Relaxed point defects in Co3O4 (Fd-3m)

Each is one defect in a periodic cell, named by the atoms that it adds and removes. Nearby atoms may have rearranged, and its site needn't be the most stable one. Unless it was free, the lattice is the bulk crystal's, which may come from another functional.

One O vacancy (Co48O63), relaxed in r2SCAN+U:
111
Lattice="-0.0026 -8.0832 -8.0832 8.0832 -8.0832 0.0026 -16.1638 16.1638 16.1638" pbc="T T T"
Co 6.064 -14.148 -8.076
Co 2.016 -10.1 -8.076
Co 3.027 -9.098 -5.04
Co -1.02 -5.053 -5.044
O 5.947 -12.011 -3.928
O 4.156 -10.219 -3.927
O 1.902 -7.987 -3.934
O 0.095 -6.181 -3.932
O 5.951 -10.215 -2.132
O 0.106 -7.977 -2.131
O 1.891 -6.19 -2.078
O -3.928 -3.928 -2.137
Co 4.042 -10.105 -2.02
Co 2.016 -8.084 -2.019
Co -0.002 -6.067 -2.019
Co -2.022 -4.041 -2.022
O 3.928 -8.195 -1.907
O -1.917 -5.948 -1.91
O -0.112 -4.156 -1.908
O -5.948 -1.917 -1.911
Co 3.023 -5.058 -1.007
Co -1.012 -1.009 -1.01
O -0.12 -5.95 -0.109
O -1.912 -4.153 -0.111
O -4.153 -1.912 -0.114
O -5.95 -0.122 -0.11
Co -0.002 -4.041 0
Co -4.041 -0.003 -0.001
O 4.161 -6.176 0.114
O 1.908 -3.922 0.113
O 0.113 -2.13 0.115
O -2.129 0.112 0.112
Co 1.01 -7.078 1.003
Co -3.033 -3.034 1.011
O 0.11 -3.922 1.91
O 1.909 -2.136 1.911
O -3.923 0.109 1.909
O -2.135 1.908 1.909
Co 2.02 -4.042 2.021
Co 0.005 -2.016 2.021
Co -2.016 0.004 2.02
Co -4.042 2.018 2.019
O 3.928 -4.157 2.133
O -1.904 -1.905 2.13
O -0.089 -0.09 2.135
O -5.952 2.13 2.129
Co -1.009 -5.05 3.032
Co -5.056 -1.009 3.031
O -0.114 -1.912 3.928
O -1.911 -0.115 3.929
O -4.156 2.131 3.927
O -5.952 3.927 3.927
Co 4.042 -4.043 4.042
Co -2.023 -2.024 4.04
Co 0 -0.001 4.047
Co -6.064 2.018 4.039
O -10.22 4.147 4.15
O -3.934 -2.139 4.153
O -6.174 0.108 4.158
O -7.974 1.907 4.158
Co -7.072 5.049 5.049
Co -3.03 1.007 5.05
O -6.175 1.907 5.946
O -12.018 4.147 5.945
O -10.221 5.944 5.947
O -7.971 0.111 5.951
Co -6.065 0.002 6.067
Co -8.08 2.017 6.065
Co -10.107 4.035 6.061
Co -12.129 6.058 6.061
O -4.157 -0.116 6.177
O -9.989 2.125 6.178
O -8.197 3.924 6.175
O -14.039 6.176 6.177
Co -5.05 3.035 7.062
Co -9.098 7.068 7.073
O -8.172 2.131 7.992
O -9.992 3.925 7.972
O -12.24 6.174 7.97
O -14.034 7.993 7.992
Co -2.024 2.02 8.081
Co -8.081 4.039 8.084
Co -6.06 6.055 8.08
Co -12.125 8.082 8.082
O -3.941 1.906 8.191
O -6.174 4.138 8.189
O -7.971 5.944 8.194
O -10.219 8.192 8.192
Co -7.03 1.051 9.134
Co -11.113 5.047 9.091
O -2.114 1.907 9.983
O -7.969 4.14 9.994
O -6.172 5.965 9.98
O -12.022 8.193 9.991
Co -6.057 4.013 10.111
Co -8.078 6.057 10.103
Co -10.105 8.083 10.102
Co -12.145 10.108 10.108
O -4.168 3.911 10.211
O -9.99 6.172 10.215
O -8.196 7.966 10.214
O -5.95 3.921 11.982
O -8.191 6.172 12.011
O -9.991 7.972 12.011
O -12.239 10.212 11.981
Co -10.101 6.061 12.124
Co -8.082 8.08 12.124
Co -14.142 10.102 12.073
Co -12.127 12.118 12.118
Co -11.12 9.093 13.128
Co -15.149 13.121 13.126
